Relaxed structures from a DFT study of these cases:
- an O vacancy with added F near the interface of amorphous HfO2 on amorphous InGaZn4O7
- an O vacancy near the interface of amorphous HfO2 on amorphous InGaZn4O7

They can include metastable forms and reference structures, such as a clean host or a free molecule. Learned potentials proposed many of the starting structures, and made any amorphous part.

A periodic cell (FGa11Hf40In11O156Zn44, charge +1), relaxed in HSE06:
263
Lattice="11 0 0 0 11 0 0 0 26.5684" pbc="T T T"
O 4.389 8.613 0.133
O 10.944 7.11 0.542
O 2.948 6.477 0.656
In 1.482 2.504 0.854
O 6.776 8.963 0.911
O 9.719 9.493 0.876
Zn 7.344 7.097 1.104
Zn 0.164 10.783 1.057
O 6.171 5.543 1.31
Zn 5.91 1.785 1.418
Zn 2.862 8.368 1.44
O 1.292 4.465 1.468
O 1.869 9.966 1.492
O 5.164 10.974 1.515
In 7.989 10.502 1.564
O 10.879 1.576 2.021
Zn 4.426 6.027 1.966
Zn 3.326 0.062 2.175
Zn 10.175 7.915 2.177
O 7.829 1.422 2.283
O 2.635 1.866 2.477
Zn 5.541 9.148 2.496
O 5.415 3.223 2.585
O 8.91 4.113 2.674
Zn 6.931 4.365 2.687
Ga 9.313 2.352 2.755
O 8.439 7.228 2.779
O 4.238 7.81 2.872
Zn 1.49 5.17 3.21
O 3.469 5.42 3.611
O 7.058 9.946 3.57
Zn 0.994 1.846 3.724
In 3.751 3.21 3.727
O 0.124 6.498 3.661
O 10.26 9.163 3.922
O 3.994 10.576 4.027
In 9.065 5.685 4.116
Zn 5.795 0.22 4.393
O 1.745 3.527 4.436
Zn 8.214 8.634 4.387
O 9.967 1.874 4.493
O 7.114 4.872 4.608
Ga 3.632 7.059 4.584
O 2.191 8.35 4.589
Zn 10.133 10.937 4.718
Ga 0.406 7.945 4.774
O 5.03 2.072 5.035
O 1.283 0.301 5.102
Ga 2.738 10.027 5.177
Zn 6.382 3.361 5.474
O 8.291 7.184 5.667
O 5.053 7.391 5.703
Zn 1.053 4.67 5.908
O 10.056 4.953 5.864
Zn 9.575 3.051 6.088
Zn 6.54 6.149 6.053
O 8.924 10.452 6.141
O 2.375 6.089 6.252
O 6.025 10.847 6.39
O 0.089 7.933 6.58
Ga 1.203 1.331 6.659
O 7.779 2.429 6.742
Zn 4.684 1.304 6.764
Zn 5.373 8.984 6.75
O 0.46 2.965 6.92
O 5.402 4.531 6.868
O 3.288 9.492 6.896
Ga 7.69 0.522 6.96
In 9.478 6.558 7.319
O 2.87 1.118 7.421
Zn 3.728 5.288 7.403
Zn 10.182 9.562 7.362
Zn 2.002 7.662 7.532
O 0.192 0.242 7.748
O 7.667 5.531 8.013
In 6.613 3.67 8.404
O 6.36 8.351 8.375
O 5.273 2.037 8.483
Ga 2.655 10.448 8.483
Zn 0.662 3.88 8.703
O 10.713 5.581 8.741
O 7.715 0.274 8.769
O 2.639 4.117 8.787
O 3.525 6.895 8.814
O 9.401 8.392 8.758
O 1.508 9.04 8.897
Zn 3.346 2.343 9.186
Zn 4.636 8.365 9.449
Ga 0.267 0.919 9.464
Zn 5.722 0.57 9.643
In 6.747 6.473 9.611
O 4.197 10.251 9.608
O 10.709 2.593 9.811
In 7.703 9.36 9.796
O 2.062 0.768 9.861
O 5.378 4.894 10.014
In 3.326 5.481 10.329
In 10.931 8.929 10.281
Zn 8.252 1.357 10.436
O 7.381 3.128 10.397
O 10.149 10.866 10.412
Ga 10.274 5.912 10.46
O 8.428 6.127 10.888
O 6.009 7.975 10.873
O 4.131 2.038 11.014
O 6.891 10.985 11.1
O 0.456 7.139 11.151
Zn 5.583 3.341 11.338
O 8.904 8.88 11.491
In 3.334 10.962 11.534
Zn 8.408 4.271 11.633
O 10.404 4.559 11.727
Zn 10.756 2.638 11.765
O 2.314 4.519 11.849
O 1.626 9.78 11.982
O 3.71 6.839 12.129
Zn 2.038 7.91 12.181
Zn 9.418 10.623 12.241
O 9.066 1.602 12.297
Zn 2.731 2.641 12.325
Zn 8.308 7.389 12.54
Ga 5.153 7.948 12.587
O 4.696 9.749 12.651
Zn 6.377 10.803 12.948
O 1.009 1.849 12.967
Zn 0.333 5.55 13.14
O 5.176 4.03 13.151
Zn 3.485 5.116 13.315
O 6.557 7.054 13.431
O 3.662 1.004 13.469
O 8.179 4.112 13.565
Zn 1.035 10.89 13.685
O 6.506 1.646 13.791
O 1.435 7.064 13.829
Ga 8.246 2.282 13.86
O 9.587 6.641 13.88
O 10.203 9.974 13.881
Zn 6.507 5.117 13.96
O 2.933 3.365 14.314
O 7.14 9.608 14.304
Zn 10.735 8.138 14.361
Zn 4.089 10.327 14.612
Hf 4.771 2.302 14.658
O 10.898 4.266 14.682
O 4.492 8.144 14.727
O 2.2 9.752 14.908
Hf 1.155 2.729 14.954
O 9.266 1.522 15.184
Hf 9.253 5.259 15.404
Hf 2.565 7.834 15.432
Hf 8.726 10.344 15.373
F 3.03 5.761 15.544
Hf 6.501 7.859 15.535
O 0.981 0.885 15.576
O 7.252 5.905 15.628
O 4.756 0.728 16
O 5.019 3.796 16.074
O 8.476 8.345 16.095
O 8.165 3.762 16.24
O 0.631 7.976 16.158
O 7.515 0.459 16.554
O 10.228 10.021 16.624
O 1.836 3.308 16.792
Hf 1.274 10.329 16.888
O 5.333 6.562 17.011
O 5.845 9.112 16.997
Hf 8.709 2.062 17.232
O 9.815 6.05 17.155
O 2.877 8.791 17.217
Hf 3.376 4.577 17.288
Hf 6.577 4.708 17.387
Hf 10.082 8.062 17.481
Hf 5.826 0.094 17.668
O 10.23 3.525 18.041
O 1.926 0.731 18.082
Hf 4.471 7.933 18.201
O 10.144 1.046 18.296
O 7.219 2.856 18.328
O 2.965 6.24 18.336
Hf 0.875 2.324 18.518
O 4.891 4.248 18.564
O 7.655 5.788 18.729
O 0.294 9.429 18.652
O 8.721 8.67 18.91
O 7.486 0.3 19.004
O 4.733 9.885 18.966
O 5.065 1.486 19.219
O 2.343 3.817 19.169
Hf 9.521 5.09 19.201
O 0.322 6.906 19.353
Hf 9.348 10.605 19.577
O 5.628 7.435 19.84
Hf 1.826 5.692 20.119
Hf 4.175 3.208 20.16
Hf 7.196 1.976 20.327
Hf 7.652 7.71 20.32
O 8.644 3.621 20.369
Hf 1.052 8.768 20.375
O 0.631 2.01 20.516
O 2.744 7.569 20.645
O 2.383 10.311 20.556
Hf 4.34 10.958 20.562
O 10.943 4.68 20.709
O 8.976 1.12 20.846
O 8.972 6.402 20.919
O 5.894 3.405 21.124
O 10.867 10.342 21.059
O 3.323 1.65 21.21
O 3.54 4.969 21.203
O 8.352 9.511 21.277
O 6.147 0.511 21.427
Hf 10.004 2.731 21.579
Hf 4.683 7.391 21.685
Hf 1.564 0.7 21.847
O 4.692 9.446 21.907
O 10.945 7.989 22.065
O 6.697 8.002 22.171
O 1.387 5.939 22.315
Hf 10.204 5.902 22.474
O 5.741 5.887 22.63
O 7.847 2.536 22.663
Hf 6.565 10.055 22.744
O 10.831 1.166 22.937
Hf 9.871 9.857 22.852
O 1.727 3.266 22.982
Hf 6.542 4.075 22.981
O 1.629 9.727 23.004
O 10.288 3.954 23.185
Hf 2.945 4.688 23.164
O 8.264 5.496 23.43
O 3.552 7.257 23.363
Hf 1.526 7.713 23.462
O 4.615 3.489 23.633
O 8.273 10.886 23.554
O 2.343 0.996 23.786
O 8.825 8.271 23.785
Hf 7.099 7.081 24.103
O 5.727 0.584 24.221
Hf 0.541 2.465 24.497
O 10.945 6.726 24.464
O 6.038 8.886 24.508
Hf 7.753 1.506 24.654
O 10.78 9.664 24.732
Hf 4.054 1.885 24.852
Zn 9.14 4.137 24.892
O 2.443 5.682 24.872
O 7.183 3.577 24.962
Hf 1.838 10.433 25.003
O 9.539 2.098 25.097
O 5.586 6.114 25.245
O 2.149 8.414 25.272
Hf 3.898 7.161 25.476
O 2.4 2.902 25.6
Hf 9.846 8.097 25.642
O 3.665 0.025 25.747
O 10.985 4.106 25.727
O 8.187 6.998 25.904
O 0.816 0.88 26.049
Hf 5.553 10.179 26.072
O 7.282 0.379 26.306
Zn 5.903 4.399 26.259
O 5.12 2.592 26.362
Hf 1.086 5.632 26.413
